Relaxed point defects in YTa7O19 (P-6c2)

Each is one defect in a periodic cell, named by the atoms that it adds and removes. Nearby atoms may have rearranged, and its site needn't be the most stable one. Unless it was free, the lattice is the bulk crystal's, which may come from another functional.

Ta in place of one O atom (O113Ta43Y6, charge +3), loosely relaxed in r2SCAN:
162
Lattice="9.3167 5.379 0 0 10.758 0 0 0 19.904" pbc="T T T"
O 1.662 3.762 1.066
O 5.187 4.865 1.089
O 8.718 7.402 1.073
O 2.542 7.462 1.107
O 4.755 9.285 1.134
O 8.304 10.23 1.129
O 2.05 10.273 1.104
O 5.633 12.76 1.126
O 7.867 14.548 1.116
O 3.156 5.507 2.534
O 0.036 10.703 2.59
O 6.141 10.77 2.746
Ta 1.977 3.935 2.941
O 0.821 5.698 2.965
O 7.006 5.739 3.036
Ta 8.417 7.105 2.958
O 0.741 8.42 3.035
O 7.109 8.585 2.953
Ta 8.179 10.564 3.006
O 3.626 11.525 2.994
O 3.87 3.292 3.06
Ta 5.091 5.161 3.088
O 4.833 7.146 3.052
Ta 2.219 7.225 3.08
Ta 5.161 9.004 3.071
Ta 1.982 10.608 3.09
Ta 5.257 12.566 3.087
Ta 8.188 14.453 3.094
O 7.868 12.47 3.173
O 3.137 9.015 3.27
O 6.214 14.277 3.3
O 1.221 1.985 3.352
Ta 0.307 3.155 4.898
O 2.463 6.961 4.948
O 5.183 9.406 4.94
O 1.616 10.475 4.945
O 2.095 4.149 4.973
O 4.798 5.153 4.982
O 8.408 6.918 5.028
O 8.307 10.08 4.985
O 5.505 12.326 4.964
O 8.27 14.818 4.972
O 1.506 1.905 6.469
O 3.06 9.035 6.587
O 6.215 14.321 6.642
Ta 5.035 9.097 6.831
Ta 1.97 10.7 6.819
O 7.832 12.533 6.816
Ta 5.304 12.578 6.846
O 3.87 3.227 6.947
Ta 5.033 5.187 6.87
O 0.823 5.767 6.895
Ta 2.255 7.221 6.85
O 4.595 7.18 6.862
O 0.731 8.446 6.907
O 9.27 8.924 6.947
O 3.782 11.352 6.926
Ta 8.217 14.499 6.852
Ta 1.991 3.859 6.991
O 6.896 5.794 7.026
Ta 8.261 7.122 7.038
O 6.883 8.448 6.983
Ta 8.179 10.678 6.988
O 6.187 10.762 7.143
O 0 0.022 7.305
O 3.104 5.447 7.425
O 2.514 7.473 8.821
O 4.718 9.326 8.793
O 2.027 10.296 8.796
O 5.671 12.745 8.814
O 7.863 14.592 8.829
O 1.704 3.77 8.911
O 5.145 4.854 8.868
O 8.664 7.338 8.94
O 8.253 10.321 8.856
Ta 3.089 9.006 9.93
Ta 6.214 14.334 9.949
Ta 0.014 3.558 10.04
Y 3.154 5.406 10.033
Y 9.303 16.088 10.022
Y 6.169 10.782 10.068
O 1.032 4.886 11.045
O 3.698 7.45 11.039
O 1.473 9.248 11.048
O 7.683 9.224 11.042
O 0.628 2.045 11.063
O 4.583 3.837 11.066
O 7.26 4.843 11.056
O 4.146 10.269 11.057
O 6.782 12.792 11.068
O 0 0.009 12.53
O 3.109 5.387 12.515
O 6.218 10.76 12.528
O 2.333 3.138 13.009
O 5.451 5.856 12.98
O 1.545 7.177 12.988
Ta 3.977 7.182 13.034
O 7.755 7.179 12.988
O 5.443 8.517 12.992
Ta 1.12 9.108 13.05
O 2.342 11.232 13.012
O 8.556 11.223 12.995
O 4.647 12.551 13.007
O 8.55 13.887 12.993
Ta 0.876 1.791 13.072
Ta 4.226 3.722 13.054
Ta 1.125 5.241 13.056
Ta 7.325 5.236 13.052
Ta 7.332 9.106 13.057
Ta 4.227 10.614 13.054
Ta 7.087 12.558 13.057
O 0.006 3.591 13.244
O 6.216 3.59 13.281
O 3.107 8.974 13.256
O 0.609 1.554 14.933
O 4.137 4.077 14.928
O 1.451 5.148 14.927
O 7.669 5.16 14.926
O 3.739 6.936 14.914
O 1.032 9.443 14.922
O 7.26 9.433 14.926
O 4.582 10.517 14.921
O 6.841 12.292 14.927
O 0.011 3.584 16.631
O 3.113 8.97 16.595
O 6.224 14.343 16.586
Ta 0.886 1.781 16.796
Ta 4.234 3.718 16.797
Ta 1.135 5.232 16.796
Ta 7.334 5.233 16.799
Ta 3.98 7.172 16.785
O 5.445 8.512 16.844
Ta 1.124 9.099 16.791
Ta 7.332 9.1 16.791
Ta 4.239 10.609 16.785
O 2.353 11.228 16.844
O 4.652 12.547 16.846
Ta 7.095 12.548 16.795
O 2.338 3.133 16.856
O 5.457 5.851 16.86
O 1.557 7.169 16.851
O 7.755 7.174 16.872
O 8.566 11.218 16.862
O 8.559 13.875 16.852
O 3.118 5.383 17.324
O 0.008 10.754 17.317
O 6.223 10.754 17.315
O 0.613 2.013 18.801
O 4.587 3.845 18.79
O 7.274 4.844 18.801
O 1.062 4.889 18.818
O 3.72 7.435 18.795
O 1.478 9.226 18.794
O 7.671 9.234 18.812
O 4.169 10.269 18.796
O 6.793 12.78 18.79
Ta 0.009 3.568 19.796
Y 3.183 5.427 19.824
Y 0.006 10.691 19.841
Y 6.173 10.78 19.81
Ta 3.112 8.989 19.889
Ta 6.221 14.328 19.893

Ta in place of one O atom (O113Ta43Y6, charge +5), loosely relaxed in r2SCAN:
162
Lattice="9.3167 5.379 0 0 10.758 0 0 0 19.904" pbc="T T T"
O 1.824 3.608 0.933
O 8.688 7.479 1.038
O 5.181 4.929 1.104
O 2.528 7.459 1.097
O 4.645 9.275 1.127
O 8.422 10.236 1.071
O 5.621 12.841 1.099
O 7.869 14.604 1.143
O 1.998 10.28 1.155
O 3.057 5.483 2.542
O 6 10.757 2.549
Ta 2.231 3.716 2.708
O 0.019 10.693 2.693
Ta 8.338 7.134 2.848
O 6.947 8.59 2.798
Ta 7.975 10.407 2.855
O 4.063 3.343 3.025
O 0.634 7.968 2.983
O 3.633 11.703 2.963
Ta 5.11 5.222 3.093
O 6.875 5.956 3.099
O 4.601 7.198 3.082
Ta 2.365 7.279 3.112
Ta 5.048 9.055 3.076
Ta 2.012 10.823 3.098
O 7.654 12.375 3.073
Ta 5.447 12.613 3.086
Ta 8.288 14.323 3.069
O 1.077 2.171 3.224
O 0.681 4.885 3.243
O 3.016 9.118 3.322
O 6.325 14.36 3.324
Ta 0.208 3.513 4.722
O 2.387 6.85 4.935
O 5.226 9.423 4.918
O 1.688 10.695 4.941
O 5.556 12.268 4.946
O 8.374 14.774 4.913
O 4.739 5.145 4.957
O 8.598 7.189 4.996
O 8.108 10.247 4.981
O 2.105 3.754 5.062
O 3.092 8.933 6.47
O 6.246 14.34 6.552
O 0.073 3.532 6.722
Ta 5.461 12.507 6.849
O 7.727 12.55 6.842
Ta 8.218 14.537 6.823
Ta 5.04 5.196 6.853
O 6.939 5.796 6.913
O 0.719 5.943 6.905
Ta 2.26 7.165 6.874
O 4.624 7.158 6.878
O 0.788 8.535 6.904
Ta 5.036 9.142 6.853
Ta 2.006 10.546 6.872
O 3.962 11.115 6.883
O 4.016 3.124 6.991
Ta 8.254 7.143 7.034
O 6.91 8.47 6.954
Ta 8.248 10.696 6.998
O 1.791 1.713 7.081
Ta 2.174 3.547 7.081
O 0.006 0.046 7.198
O 3.076 5.347 7.319
O 6.254 10.726 7.331
O 5.165 4.866 8.829
O 2.54 7.409 8.819
O 4.713 9.23 8.812
O 2.032 10.197 8.821
O 5.693 12.778 8.825
O 7.871 14.641 8.795
O 1.68 3.808 8.918
O 8.688 7.398 8.877
O 8.329 10.262 8.853
Ta 6.232 14.349 9.949
Y 3.157 5.407 10.047
Ta 3.11 8.957 9.976
Y 6.168 10.78 10.027
Ta 0.017 3.586 10.088
Y 0.017 10.704 10.054
O 0.627 2.013 11.045
O 7.653 9.224 11.036
O 4.601 3.866 11.059
O 7.288 4.85 11.058
O 1.046 4.916 11.054
O 3.701 7.419 11.066
O 1.471 9.217 11.072
O 4.152 10.255 11.052
O 6.795 12.799 11.064
O 3.109 5.387 12.546
O 6.213 10.758 12.537
O 0.012 10.762 12.552
O 2.327 3.151 13.003
Ta 4.235 3.722 13.049
O 5.457 5.863 12.99
O 7.761 7.184 12.983
O 8.552 11.21 13.003
O 2.349 11.255 13.044
O 4.647 12.559 12.988
Ta 7.088 12.555 13.05
O 8.554 13.874 12.999
Ta 0.874 1.791 13.067
O 0.004 3.589 13.135
Ta 1.132 5.226 13.076
Ta 7.329 5.244 13.054
O 1.54 7.158 13.062
Ta 3.987 7.178 13.067
O 5.452 8.518 13.052
Ta 1.114 9.086 13.064
Ta 7.332 9.116 13.057
Ta 4.224 10.621 13.057
O 6.221 3.595 13.284
O 3.108 8.974 13.255
O 4.128 4.091 14.926
O 7.679 5.173 14.928
O 3.708 6.923 14.931
O 1.021 9.474 14.927
O 4.583 10.536 14.924
O 6.822 12.297 14.928
O 0.586 1.733 14.962
O 1.313 5.047 14.984
O 7.399 9.393 14.962
O 6.213 3.62 16.58
O 3.086 8.989 16.577
Ta 0.869 1.776 16.823
O 2.285 3.191 16.842
Ta 4.213 3.714 16.785
Ta 1.143 5.253 16.842
Ta 7.304 5.288 16.786
Ta 3.975 7.208 16.788
O 7.793 7.228 16.838
O 5.429 8.581 16.841
Ta 1.096 9.103 16.785
Ta 7.308 9.158 16.823
Ta 4.212 10.623 16.781
O 8.526 11.163 16.849
O 2.326 11.257 16.834
O 4.599 12.572 16.842
Ta 7.086 12.577 16.786
O 8.572 13.828 16.84
O 5.48 5.947 16.859
O 1.547 7.164 16.866
O -0.001 3.601 17.266
O 3.134 5.407 17.326
O 9.299 5.374 17.285
O 6.186 10.802 17.328
O 4.598 3.891 18.777
O 7.28 4.879 18.788
O 3.707 7.486 18.777
O 1.432 9.245 18.789
O 4.1 10.305 18.792
O 6.778 12.825 18.78
O 0.711 1.892 18.888
O 1.1 5.056 18.941
O 7.49 9.214 18.919
Ta 9.306 8.957 19.527
Y 3.215 5.508 19.773
Y 0.002 10.679 19.828
Y 6.048 10.835 19.794
Ta 6.212 3.62 19.873
Ta 3.054 9.003 19.891

Ta in place of one O atom (O113Ta43Y6, charge +7), loosely relaxed in r2SCAN:
162
Lattice="9.3167 5.379 0 0 10.758 0 0 0 19.904" pbc="T T T"
O 8.071 9.93 0.396
O 1.75 3.819 0.947
O 8.013 7.122 0.946
O 5.168 8.77 0.944
O 5.355 5.484 0.971
O 2.59 7.442 1.112
O 2.101 10.198 1.108
O 5.565 12.911 1.076
O 7.799 14.656 1.127
Ta 6.186 7.178 1.403
O 6.201 10.746 2.45
O 3.124 5.373 2.55
O 0.012 10.744 2.577
O 9.275 8.913 2.836
O 0.735 5.748 2.915
O 6.957 8.493 2.931
O 1.537 1.799 2.996
O 3.909 3.191 3.038
Ta 1.964 3.767 3.043
O 6.905 5.96 3.001
O 4.778 7.193 2.975
O 0.727 8.416 3.004
O 3.936 11.167 3.008
O 7.703 12.507 2.978
Ta 2.175 7.143 3.063
Ta 8.145 10.547 3.098
Ta 2.009 10.617 3.077
Ta 5.402 12.579 3.081
Ta 8.221 14.429 3.075
Ta 8.6 7.112 3.181
Ta 5.016 9.267 3.217
O 6.213 3.633 3.254
Ta 4.984 5.13 3.278
O 3.11 8.94 3.254
O 1.961 4.006 4.872
O 2.478 6.917 4.898
O 1.665 10.519 4.911
O 7.947 10.464 4.87
O 5.588 12.322 4.924
O 8.241 14.837 4.913
O 4.717 5.199 5.041
O 8.67 7.003 4.964
O 5.276 9.458 4.981
O 3.119 8.958 6.545
O 0.004 3.601 6.598
O 6.174 3.624 6.614
O 3.792 3.02 6.847
Ta 1.99 3.733 6.846
Ta 2.241 7.171 6.837
O 0.78 8.518 6.848
Ta 1.969 10.588 6.847
O 7.787 12.545 6.809
Ta 8.189 14.464 6.831
O 1.502 1.779 6.875
O 0.774 5.844 6.85
O 6.991 5.923 6.889
O 4.695 7.221 6.92
O 7.006 8.582 6.927
Ta 8.206 10.604 6.934
O 3.89 11.164 6.881
Ta 5.315 12.576 6.854
Ta 5.166 5.329 6.985
Ta 8.486 7.215 6.952
Ta 5.073 9.159 6.956
O 3.122 5.37 7.282
O 9.295 5.367 7.297
O 6.213 10.8 7.355
O 1.63 3.845 8.802
O 2.538 7.427 8.793
O 2.043 10.229 8.807
O 8.319 10.298 8.833
O 5.609 12.827 8.81
O 7.818 14.619 8.79
O 5.155 4.926 8.872
O 8.731 7.417 8.862
O 4.743 9.245 8.866
Ta 0.062 3.59 9.981
Y 3.102 5.405 9.979
Ta 3.073 8.972 9.969
Y 6.173 10.801 9.958
Ta 6.22 14.337 9.97
Y 9.309 16.128 9.96
O 1.056 4.897 11.045
O 7.285 4.856 11.05
O 7.639 9.219 10.972
O 0.614 2.048 11.066
O 4.578 3.859 11.06
O 3.651 7.417 11.056
O 1.439 9.234 11.055
O 4.118 10.262 11.065
O 6.792 12.8 11.05
O 6.194 10.755 12.528
O 0.009 0.018 12.583
O 3.091 5.385 12.563
Ta 7.311 9.066 12.887
O 2.321 3.157 13.008
Ta 4.225 3.733 13.036
Ta 1.109 5.219 13.042
Ta 7.323 5.218 13.029
O 5.426 5.825 13.001
Ta 3.967 7.175 13.031
O 7.719 7.162 12.958
O 5.432 8.502 12.994
Ta 1.099 9.08 13.019
Ta 4.207 10.627 13.049
O 8.546 11.243 12.979
O 2.352 11.279 13.048
Ta 7.067 12.541 13.028
O 4.65 12.559 12.991
O 8.529 13.893 12.999
Ta 0.875 1.803 13.07
O 1.523 7.159 13.054
O 9.287 8.969 13.152
O 6.211 3.586 13.289
O 3.092 8.978 13.261
O 7.681 5.186 14.925
O 3.728 6.959 14.924
O 7.347 9.409 14.852
O 1.043 9.511 14.906
O 6.764 12.313 14.929
O 0.643 1.799 15.025
O 4.12 3.991 14.972
O 1.334 4.991 14.96
O 4.538 10.559 14.979
Ta 7.349 9.208 16.625
O 6.186 3.656 16.662
O 3.103 8.979 16.694
Ta 1.102 9.151 16.72
O 8.512 11.177 16.67
Ta 7.079 12.594 16.743
Ta 4.181 3.68 16.809
Ta 1.135 5.329 16.78
Ta 7.334 5.303 16.761
O 1.506 7.195 16.753
Ta 4.026 7.195 16.759
O 7.869 7.298 16.827
O 5.468 8.663 16.836
Ta 4.253 10.593 16.829
O 8.547 13.87 16.789
Ta 0.846 1.803 16.889
O 5.58 6.068 16.863
O 2.318 11.224 16.91
O 2.265 3.165 16.973
O 4.671 12.533 16.952
O 3.173 5.407 17.215
O 9.308 5.387 17.323
O 9.244 9.087 17.461
O 6.298 10.767 17.482
O 7.296 4.926 18.778
O 3.728 7.407 18.762
O 1.388 9.122 18.799
O 6.898 12.862 18.809
O 4.586 3.933 18.872
O 1.186 5.281 18.862
O 4.135 10.274 18.932
O 0.632 1.921 19.024
Ta 0.319 3.757 19.617
Ta 2.982 8.937 19.777
Ta 6.28 14.352 19.782
Y 3.184 5.491 19.852
Y 6.07 10.959 19.89
Y 9.301 16.064 19.871

Ta in place of one O atom (O113Ta43Y6, charge -1), loosely relaxed in r2SCAN:
162
Lattice="9.3167 5.379 0 0 10.758 0 0 0 19.904" pbc="T T T"
Ta 6.21 3.585 0.018
Ta -0.001 3.589 0.184
O 1.863 3.765 0.899
O 8.537 7.264 0.898
O 8.228 10.489 0.901
O 5.21 4.938 1.076
O 2.542 7.395 1.073
O 4.752 9.257 1.071
O 2.037 10.243 1.07
O 5.541 12.797 1.077
O 7.878 14.532 1.077
O 3.205 5.334 2.627
O 6.198 10.858 2.638
O 9.234 16.073 2.609
O 1.356 1.792 2.903
Ta 1.806 3.769 2.894
O 0.874 5.661 2.908
Ta 8.579 7.309 2.896
O 7.088 8.681 2.906
Ta 8.248 10.443 2.896
O 3.657 2.932 3.045
O 6.944 6.1 3.038
O 4.615 7.263 3.018
O 0.884 8.525 3.015
O 3.829 11.104 3.018
O 8.039 12.463 3.043
Ta 5.248 5.378 3.061
Ta 2.386 7.106 3.071
Ta 5.066 9.268 3.07
Ta 1.862 10.507 3.07
Ta 5.144 12.609 3.057
Ta 8.24 14.292 3.058
O 6.207 3.583 3.19
O 3.107 8.956 3.322
O 4.874 5.168 4.947
O 5.515 12.389 4.947
O 8.247 14.727 4.944
Ta 0.004 3.587 5.025
O 2.004 3.946 4.952
O 2.436 6.889 4.962
O 8.623 7.059 4.953
O 5.24 9.421 4.963
O 8.017 10.524 4.958
O 1.64 10.578 4.962
O 3.107 8.958 6.583
O 6.2 3.587 6.685
Ta 5.113 5.263 6.828
Ta 2.243 7.174 6.846
Ta 5.09 9.131 6.848
Ta 1.977 10.598 6.847
Ta 5.328 12.555 6.823
Ta 8.189 14.49 6.825
O 1.505 1.783 6.897
O 3.851 3.074 6.923
O 0.792 5.813 6.907
O 6.985 5.841 6.906
O 4.703 7.197 6.896
O 0.775 8.491 6.891
O 7.003 8.546 6.909
O 3.855 11.203 6.892
O 7.791 12.566 6.913
Ta 2.01 3.745 6.977
Ta 8.465 7.156 6.981
Ta 8.18 10.633 6.983
O 0.004 3.593 7.179
O 3.136 5.394 7.285
O 6.185 10.777 7.311
O 9.315 16.103 7.325
O 5.15 4.885 8.849
O 2.541 7.402 8.833
O 4.741 9.25 8.838
O 2.045 10.237 8.837
O 5.618 12.781 8.852
O 7.855 14.615 8.852
O 1.773 3.838 8.971
O 8.645 7.312 8.975
O 8.222 10.385 8.976
Ta 6.207 3.585 9.91
Ta 3.106 8.964 9.936
Ta 0.001 3.589 10.009
Y 3.126 5.37 10.04
Y 6.207 10.782 10.034
Y 9.296 16.122 10.03
O 0.611 2.068 11.094
O 4.582 3.855 11.072
O 1.014 4.875 11.095
O 7.257 4.857 11.072
O 3.69 7.425 11.068
O 1.476 9.222 11.065
O 7.693 9.196 11.093
O 4.144 10.241 11.067
O 6.787 12.803 11.073
O 3.105 5.377 12.542
O 9.315 5.382 12.54
O 6.213 10.759 12.54
O 2.325 3.137 13.041
Ta 7.322 5.236 13.049
O 5.452 5.858 12.988
O 1.542 7.17 13.01
O 7.763 7.173 13.037
O 5.438 8.51 13.012
O 2.337 11.223 13.008
O 8.548 11.216 13.036
O 4.631 12.549 12.988
Ta 7.089 12.553 13.05
O 8.55 13.878 12.991
Ta 0.85 1.787 13.111
Ta 4.22 3.714 13.05
Ta 1.131 5.221 13.115
Ta 3.974 7.176 13.054
Ta 1.121 9.1 13.052
Ta 7.33 9.118 13.109
Ta 4.217 10.609 13.053
O 0 3.588 13.291
O 6.21 3.587 13.285
O 3.106 8.966 13.279
O 4.137 4.075 14.924
O 7.675 5.139 14.924
O 3.726 6.915 14.92
O 1.02 9.447 14.919
O 4.571 10.53 14.919
O 6.819 12.301 14.923
O 0.631 1.552 14.963
O 1.449 5.153 14.964
O 7.239 9.432 14.961
O 3.107 8.967 16.548
O 0 3.588 16.586
O 6.211 3.587 16.57
Ta 4.227 3.742 16.8
Ta 7.344 5.216 16.799
O 5.45 5.836 16.842
Ta 3.986 7.177 16.798
Ta 1.118 9.091 16.798
Ta 4.211 10.619 16.796
Ta 7.062 12.546 16.799
O 4.65 12.559 16.841
O 8.534 13.891 16.838
Ta 0.874 1.812 16.889
O 2.345 3.14 16.874
Ta 1.096 5.23 16.888
O 1.529 7.174 16.853
O 7.756 7.154 16.876
O 5.444 8.495 16.85
Ta 7.34 9.084 16.885
O 2.347 11.234 16.854
O 8.537 11.234 16.873
O 3.111 5.391 17.326
O 0.008 10.749 17.326
O 6.199 10.757 17.324
O 0.638 2.055 18.811
O 4.593 3.859 18.781
O 7.257 4.846 18.782
O 1.009 4.906 18.809
O 3.714 7.436 18.765
O 1.478 9.202 18.767
O 7.668 9.18 18.807
O 4.128 10.254 18.765
O 6.78 12.808 18.779
Y 3.15 5.378 19.823
Y 6.194 10.796 19.817
Y 9.294 16.097 19.831
Ta 3.107 8.965 19.899

Ta in place of one O atom (O113Ta43Y6, charge +2, atomic moments summing to 0.8 μB), loosely relaxed in r2SCAN:
162
Lattice="9.3167 5.379 0 0 10.758 0 0 0 19.904" pbc="T T T"
Ta 3.096 9.012 0
O 1.657 3.789 1.046
O 8.71 7.409 1.039
O 5.192 4.881 1.087
O 2.508 7.478 1.094
O 4.746 9.282 1.116
O 2.047 10.302 1.089
O 8.289 10.256 1.095
O 5.625 12.779 1.114
O 7.86 14.567 1.109
O 3.154 5.538 2.515
O 0.038 10.718 2.581
O 6.115 10.776 2.711
Ta 1.977 3.952 2.93
Ta 8.404 7.128 2.934
O 7.087 8.604 2.916
O 0.813 5.721 2.952
O 0.705 8.414 3.044
Ta 8.154 10.585 2.971
O 3.639 11.547 3.004
O 3.879 3.312 3.062
Ta 5.081 5.176 3.091
O 7.002 5.737 3.074
Ta 2.194 7.244 3.075
O 4.837 7.161 3.059
Ta 5.138 9.017 3.075
Ta 1.981 10.668 3.105
O 7.808 12.493 3.146
Ta 5.281 12.583 3.089
Ta 8.176 14.493 3.094
O 1.199 2.033 3.299
O 3.115 9.04 3.251
O 6.21 14.299 3.314
Ta 0.216 3.277 4.823
O 2.465 6.961 4.937
O 5.199 9.387 4.946
O 2.073 4.121 4.982
O 4.785 5.143 4.985
O 8.492 6.932 5.025
O 8.206 10.175 4.975
O 1.627 10.546 4.954
O 5.51 12.31 4.966
O 8.284 14.82 4.979
O 3.108 8.994 6.601
O 1.503 1.815 6.744
O 6.207 14.281 6.651
Ta 2.293 7.198 6.849
Ta 5.078 9.073 6.841
Ta 1.952 10.615 6.848
Ta 5.292 12.515 6.85
O 7.875 12.558 6.842
O 3.869 3.159 6.938
Ta 5.053 5.163 6.865
O 0.835 5.798 6.893
O 4.602 7.142 6.877
O 0.789 8.514 6.902
O 9.26 8.943 6.88
O 3.81 11.27 6.926
Ta 8.198 14.519 6.856
Ta 2.01 3.765 6.972
O 6.957 5.727 6.976
Ta 8.331 7.105 7.027
O 6.879 8.347 6.985
Ta 8.235 10.721 6.987
O 6.231 10.731 7.166
O 3.113 5.4 7.412
O 9.307 16.12 7.401
O 2.529 7.44 8.834
O 4.744 9.287 8.812
O 5.664 12.721 8.823
O 1.674 3.805 8.909
O 5.159 4.838 8.863
O 8.672 7.358 8.938
O 2.052 10.272 8.853
O 8.259 10.315 8.867
O 7.865 14.554 8.854
Ta 3.103 8.986 9.937
Ta 6.219 14.312 9.947
Ta 0.017 3.568 10.033
Y 3.149 5.398 10.011
Y 0 10.696 10.011
Y 6.177 10.763 10.058
O 0.628 2.042 11.062
O 4.579 3.829 11.066
O 7.259 4.834 11.057
O 1.037 4.886 11.058
O 3.703 7.425 11.054
O 1.475 9.217 11.061
O 7.68 9.223 11.05
O 4.157 10.252 11.064
O 6.785 12.777 11.074
O 3.109 5.377 12.53
O 6.218 10.75 12.538
O 0.004 10.758 12.527
O 2.336 3.126 13.008
Ta 4.228 3.716 13.048
Ta 7.33 5.224 13.046
O 5.454 5.846 12.985
O 1.543 7.169 13.002
Ta 3.979 7.169 13.042
O 7.756 7.17 12.983
O 5.445 8.505 13.002
Ta 1.12 9.098 13.048
O 2.346 11.226 13.006
O 8.559 11.222 13.001
O 4.65 12.544 13.007
O 8.547 13.883 13
Ta 0.878 1.784 13.058
Ta 1.125 5.234 13.059
Ta 7.332 9.094 13.055
Ta 4.229 10.605 13.056
Ta 7.084 12.547 13.061
O 0.007 3.585 13.248
O 3.109 8.965 13.262
O 6.216 14.341 13.278
O 0.606 1.557 14.924
O 4.139 4.075 14.925
O 1.456 5.14 14.929
O 7.668 5.157 14.923
O 3.735 6.934 14.923
O 7.261 9.439 14.923
O 1.033 9.451 14.921
O 4.582 10.517 14.924
O 6.834 12.294 14.931
O 0.008 3.593 16.627
O 6.22 3.593 16.582
O 3.11 8.978 16.59
Ta 0.881 1.79 16.784
O 2.336 3.14 16.847
Ta 4.229 3.729 16.797
Ta 1.131 5.243 16.795
Ta 7.331 5.241 16.797
O 1.55 7.179 16.844
Ta 3.977 7.182 16.797
O 5.442 8.52 16.844
Ta 1.12 9.109 16.791
Ta 7.329 9.109 16.79
Ta 4.234 10.618 16.79
O 2.35 11.238 16.834
O 4.649 12.557 16.846
Ta 7.089 12.558 16.801
O 8.554 13.884 16.849
O 5.455 5.859 16.858
O 7.752 7.182 16.857
O 8.562 11.227 16.854
O 0.005 0.008 17.304
O 3.115 5.392 17.32
O 6.219 10.763 17.311
O 0.62 2.024 18.787
O 4.581 3.859 18.788
O 1.059 4.904 18.806
O 7.274 4.855 18.792
O 3.707 7.445 18.794
O 1.468 9.241 18.785
O 7.664 9.238 18.802
O 4.16 10.282 18.788
O 6.792 12.788 18.787
Ta 0.01 3.573 19.787
Y 3.174 5.444 19.833
Y 0.007 10.712 19.849
Y 6.161 10.785 19.817
Ta 6.216 14.343 19.894

Ta in place of one O atom (O113Ta43Y6, charge +4, atomic moments summing to 0.8 μB), loosely relaxed in r2SCAN:
162
Lattice="9.3167 5.379 0 0 10.758 0 0 0 19.904" pbc="T T T"
O 8.679 7.388 1.048
O 1.637 3.719 1.07
O 5.181 4.867 1.096
O 2.552 7.47 1.114
O 4.754 9.295 1.144
O 8.306 10.217 1.124
O 2.045 10.27 1.107
O 5.627 12.763 1.13
O 7.864 14.559 1.121
O 3.155 5.515 2.53
O 0.034 10.702 2.597
O 6.144 10.775 2.755
Ta 1.984 3.954 2.892
O 0.828 5.711 2.947
Ta 8.378 7.076 2.891
O 7.001 5.742 3.029
O 0.748 8.432 3.043
O 7.116 8.582 2.959
Ta 8.183 10.583 2.992
O 3.612 11.536 2.995
O 3.851 3.301 3.066
Ta 5.078 5.161 3.089
O 4.842 7.146 3.056
Ta 2.22 7.236 3.083
Ta 5.162 9.007 3.079
Ta 1.979 10.604 3.096
Ta 5.246 12.567 3.085
Ta 8.186 14.447 3.095
O 7.877 12.48 3.16
O 3.142 9.02 3.283
O 6.205 14.28 3.301
O 1.183 2.007 3.353
Ta 0.275 3.155 4.862
O 5.193 9.396 4.946
O 2 4.105 5
O 4.775 5.143 4.981
O 2.459 6.945 4.951
O 8.416 6.977 5.048
O 8.29 10.094 4.962
O 1.621 10.486 4.95
O 5.509 12.323 4.957
O 8.268 14.825 4.969
O 1.541 1.905 6.492
O 3.066 9.033 6.59
O 6.22 14.314 6.634
Ta 5.042 9.08 6.836
Ta 1.988 10.711 6.822
O 7.832 12.52 6.807
Ta 5.336 12.555 6.842
Ta 8.225 14.481 6.849
O 3.887 3.229 6.947
Ta 5.032 5.171 6.866
O 0.832 5.752 6.932
Ta 2.254 7.218 6.852
O 4.607 7.165 6.858
O 0.731 8.422 6.903
O 9.289 8.915 6.857
O 3.801 11.358 6.935
O 6.9 5.778 7.026
O 6.891 8.435 7.022
Ta 8.197 10.664 6.985
Ta 2.033 3.83 7.067
Ta 8.242 7.09 7.088
O 6.202 10.746 7.133
O 0.009 0.011 7.291
O 3.111 5.438 7.441
O 2.531 7.472 8.821
O 4.721 9.33 8.792
O 2.029 10.296 8.797
O 8.266 10.287 8.847
O 5.682 12.743 8.808
O 7.87 14.592 8.822
O 1.688 3.709 8.913
O 5.155 4.855 8.862
O 8.677 7.361 8.93
Ta 3.093 9.011 9.929
Ta 6.223 14.333 9.949
Y 0.001 10.697 10.042
Y 3.186 5.437 10.054
Ta 9.311 8.953 10.088
Y 6.158 10.787 10.068
O 1.043 4.903 11.022
O 3.709 7.454 11.04
O 1.477 9.244 11.048
O 7.655 9.219 11.04
O 0.613 2.034 11.062
O 4.591 3.843 11.064
O 7.267 4.841 11.054
O 4.147 10.271 11.056
O 6.782 12.792 11.068
O 0.002 0.007 12.529
O 3.111 5.389 12.508
O 6.217 10.761 12.531
O 2.328 3.145 13.002
O 5.451 5.856 12.979
O 1.549 7.176 12.991
Ta 3.978 7.184 13.04
O 7.756 7.181 12.994
O 5.443 8.516 13.003
O 2.342 11.237 13.013
O 8.561 11.224 12.987
O 4.642 12.555 13.004
O 8.554 13.886 12.995
Ta 0.876 1.79 13.074
Ta 4.229 3.722 13.051
Ta 1.13 5.242 13.058
Ta 7.325 5.237 13.054
Ta 1.121 9.107 13.053
Ta 7.324 9.106 13.067
Ta 4.226 10.619 13.057
Ta 7.093 12.558 13.058
O 0.004 3.595 13.213
O 6.217 3.59 13.282
O 3.108 8.976 13.257
O 0.604 1.572 14.935
O 4.131 4.079 14.925
O 1.44 5.145 14.927
O 7.673 5.162 14.925
O 3.732 6.931 14.915
O 7.271 9.443 14.929
O 1.033 9.45 14.922
O 4.583 10.523 14.922
O 6.847 12.291 14.927
O 3.113 8.976 16.593
O 6.224 14.345 16.581
O 0.006 3.587 16.661
Ta 0.887 1.784 16.797
Ta 4.235 3.722 16.793
Ta 1.135 5.234 16.795
Ta 7.33 5.236 16.795
O 1.561 7.17 16.848
Ta 3.977 7.177 16.783
O 5.443 8.514 16.838
Ta 1.124 9.099 16.789
Ta 7.323 9.1 16.79
Ta 4.237 10.616 16.785
O 2.352 11.235 16.845
O 4.648 12.554 16.847
Ta 7.097 12.551 16.795
O 2.333 3.144 16.858
O 5.452 5.851 16.858
O 7.751 7.176 16.872
O 8.57 11.222 16.869
O 8.56 13.876 16.854
O 3.117 5.388 17.334
O 0.007 10.755 17.318
O 6.221 10.759 17.315
O 0.612 2.009 18.808
O 4.591 3.854 18.79
O 7.273 4.843 18.798
O 1.065 4.9 18.835
O 3.727 7.443 18.797
O 1.483 9.223 18.791
O 7.648 9.232 18.815
O 4.166 10.274 18.798
O 6.789 12.785 18.792
Y 3.205 5.454 19.797
Ta 9.31 8.958 19.758
Y 0.011 10.674 19.814
Y 6.158 10.789 19.809
Ta 3.114 8.999 19.895
Ta 6.221 14.332 19.891
